Relaxed structures: Fm-3m SrCl2(110) on Pnma ScAlO3(100)

1 cell of SrCl2(110) on 1 of ScAlO3(100), with [1-10] along [001]; the film is strained by +3.2% and +0.1% in the plane and −1.1% along its normal. The learned potential PET-MAD placed the film on the substrate, for up to three pairs of terminations. DFT then relaxed up to 6 Å on each side of the interface, with the rest of the substrate held and the rest of the film rigid, and the same atoms of each slab alone.

The interface (14 Al, 16 Cl, 42 O, 14 Sc and 8 Sr atoms), relaxed in r2SCAN+rVV10:
94
Lattice="4.9255 0 0 0 7.1831 0 0 0 50.4" pbc="T T F"
O 3.264 0.16 6.986
O 3.263 3.433 6.985
O 0.538 1.796 7.517
Sc 2.614 5.389 7.585
Al 4.822 0.117 7.937
Al 4.822 3.475 7.936
O 4.576 5.387 7.909
Sc 2.485 1.797 7.988
O 1.48 4.022 8.822
O 1.48 6.753 8.823
O 4.004 0.423 9.505
O 4.003 3.168 9.504
Sc 0.152 5.387 10.072
O 1.853 1.795 10.17
Al 2.45 0.029 10.425
Al 2.449 3.563 10.425
O 3.044 5.386 10.599
Sc 4.826 1.796 10.833
O 0.958 4.037 11.468
O 0.96 6.739 11.469
O 3.404 0.435 12.034
O 3.404 3.157 12.034
Sc 2.359 5.387 12.687
O 0.585 1.796 12.827
Al 0 0 13.052
Al 0 3.592 13.052
O 4.34 5.387 13.277
Sc 2.567 1.796 13.417
O 1.522 4.026 14.07
O 1.522 6.748 14.07
O 3.984 0.435 14.646
O 3.984 3.157 14.646
Sc 0.104 5.387 15.298
O 1.878 1.796 15.438
Al 2.463 0 15.663
Al 2.463 3.592 15.663
O 3.048 5.387 15.888
Sc 4.822 1.796 16.028
O 0.941 4.026 16.681
O 0.941 6.748 16.681
O 3.404 0.435 17.257
O 3.404 3.157 17.257
Sc 2.359 5.387 17.91
O 0.585 1.796 18.05
Al 0 0 18.275
Al 0 3.592 18.275
O 4.34 5.387 18.5
Sc 2.567 1.796 18.64
O 1.522 4.026 19.293
O 1.522 6.748 19.293
O 3.971 0.442 19.871
O 3.979 3.147 19.88
Sc 0.103 5.394 20.493
O 1.881 1.8 20.689
Al 2.472 3.597 20.9
Al 2.464 7.178 20.905
O 3.064 5.387 21.137
Sc 4.807 1.781 21.273
O 0.933 4.029 21.837
O 0.902 6.774 21.827
O 3.405 0.449 22.537
O 3.416 3.151 22.567
Sc 2.423 5.362 23.201
O 0.478 1.799 23.333
Al 0.086 3.696 23.404
Al 0.051 7.089 23.43
O 4.347 5.385 23.769
Sc 2.385 1.763 23.925
O 1.581 3.85 24.409
O 1.585 6.882 24.36
Cl 3.883 0.792 25.855
Sr 1.253 5.489 26.362
Cl 3.76 4.079 26.61
Cl 1.341 0.222 28.621
Sr 3.801 2.095 28.769
Cl 1.328 3.733 28.888
Cl 3.796 0.292 31.175
Cl 3.797 3.902 31.175
Sr 1.334 5.689 31.175
Cl 1.334 0.31 33.61
Sr 3.797 2.097 33.609
Cl 1.333 3.884 33.609
Cl 3.796 0.292 36.044
Cl 3.797 3.902 36.044
Sr 1.334 5.689 36.044
Cl 1.334 0.31 38.479
Sr 3.797 2.097 38.479
Cl 1.333 3.884 38.479
Cl 3.797 0.264 40.87
Cl 3.797 3.936 40.867
Sr 1.334 5.692 41.038
Sr 3.795 2.099 43.081
Cl 1.333 0.389 43.41
Cl 1.333 3.807 43.405

The strained slab of Fm-3m SrCl2(110) alone (16 Cl and 8 Sr atoms), relaxed in r2SCAN+rVV10:
24
Lattice="4.9255 0 0 0 7.1831 0 0 0 30.24" pbc="T T F"
Cl 3.8 0.211 6.542
Cl 3.8 3.975 6.537
Sr 1.336 5.686 6.866
Sr 3.8 2.095 8.909
Cl 1.337 0.339 9.08
Cl 1.337 3.851 9.078
Cl 3.8 0.287 11.468
Cl 3.801 3.897 11.469
Sr 1.338 5.683 11.468
Cl 1.339 0.305 13.903
Sr 3.801 2.092 13.903
Cl 1.337 3.879 13.903
Cl 3.8 0.287 16.337
Cl 3.801 3.897 16.338
Sr 1.338 5.683 16.337
Cl 1.339 0.305 18.772
Sr 3.801 2.092 18.772
Cl 1.337 3.879 18.772
Cl 3.801 0.259 21.163
Cl 3.801 3.931 21.161
Sr 1.338 5.687 21.332
Sr 3.799 2.094 23.375
Cl 1.337 0.384 23.703
Cl 1.337 3.801 23.698
